Relaxed crystal structures

SrAlGeH (P3m1), relaxed in r2SCAN+rVV10:
{"group": "P3m1", "cell": {"a": 4.231, "c": 4.947}, "sites": [["Sr", "1a", 0, 0, 0], ["Al", "1b", "1/3", "2/3", 0.4573], ["Ge", "1c", "2/3", "1/3", 0.5594], ["H", "1b", "1/3", "2/3", 0.1077]]}

SrZnPH (P3m1), relaxed in r2SCAN:
{"group": "P3m1", "cell": {"a": 4.101, "c": 4.778}, "sites": [["Sr", "1a", 0, 0, 0], ["Zn", "1b", "1/3", "2/3", 0.4612], ["P", "1c", "2/3", "1/3", 0.5592], ["H", "1b", "1/3", "2/3", 0.1004]]}

SrZnSbH (P3m1), relaxed in r2SCAN+rVV10:
{"group": "P3m1", "cell": {"a": 4.426, "c": 4.949}, "sites": [["Sr", "1a", 0, 0, 0], ["Zn", "1b", "1/3", "2/3", 0.4083], ["Sb", "1c", "2/3", "1/3", 0.5451], ["H", "1b", "1/3", "2/3", 0.0668]]}

SrBePH (P3m1), relaxed in r2SCAN:
{"group": "P3m1", "cell": {"a": 3.898, "c": 4.653}, "sites": [["Sr", "1a", 0, 0, 0], ["Be", "1b", "1/3", "2/3", 0.4449], ["P", "1c", "2/3", "1/3", 0.5347], ["H", "1b", "1/3", "2/3", 0.1306]]}

SrAlCH (P3m1), relaxed in r2SCAN:
{"group": "P3m1", "cell": {"a": 3.579, "c": 5.06}, "sites": [["Sr", "1a", 0, 0, 0], ["Al", "1b", "1/3", "2/3", 0.531], ["C", "1c", "2/3", "1/3", 0.6191], ["H", "1b", "1/3", "2/3", 0.1935]]}

SrGaGeH (P3m1), relaxed in r2SCAN+rVV10:
{"group": "P3m1", "cell": {"a": 4.2, "c": 4.946}, "sites": [["Sr", "1a", 0, 0, 0], ["Ga", "1b", "1/3", "2/3", 0.4444], ["Ge", "1c", "2/3", "1/3", 0.5617], ["H", "1b", "1/3", "2/3", 0.0951]]}

SrAlSiF (P3m1), relaxed in r2SCAN:
{"group": "P3m1", "cell": {"a": 4.216, "c": 5.324}, "sites": [["Sr", "1a", 0, 0, 0], ["Al", "1b", "1/3", "2/3", 0.4865], ["Si", "1c", "2/3", "1/3", 0.5809], ["F", "1b", "1/3", "2/3", 0.131]]}

SrPtSbH (P3m1), relaxed in r2SCAN:
{"group": "P3m1", "cell": {"a": 4.55, "c": 4.637}, "sites": [["Sr", "1a", 0, 0, 0], ["Pt", "1b", "1/3", "2/3", 0.4413], ["Sb", "1c", "2/3", "1/3", 0.5217], ["H", "1b", "1/3", "2/3", 0.0914]]}

SrAlSnH (P3m1), relaxed in r2SCAN+rVV10:
{"group": "P3m1", "cell": {"a": 4.488, "c": 5.059}, "sites": [["Sr", "1a", 0, 0, 0], ["Al", "1b", "1/3", "2/3", 0.427], ["Sn", "1c", "2/3", "1/3", 0.553], ["H", "1b", "1/3", "2/3", 0.0875]]}

SrBeBiH (P3m1), relaxed in r2SCAN+rVV10:
{"group": "P3m1", "cell": {"a": 4.306, "c": 4.959}, "sites": [["Sr", "1a", 0, 0, 0], ["Be", "1b", "1/3", "2/3", 0.3844], ["Bi", "1c", "2/3", "1/3", 0.5255], ["H", "1b", "1/3", "2/3", 0.0921]]}

SrBeSbH (P3m1), relaxed in r2SCAN+rVV10:
{"group": "P3m1", "cell": {"a": 4.226, "c": 4.893}, "sites": [["Sr", "1a", 0, 0, 0], ["Be", "1b", "1/3", "2/3", 0.3983], ["Sb", "1c", "2/3", "1/3", 0.5245], ["H", "1b", "1/3", "2/3", 0.1009]]}
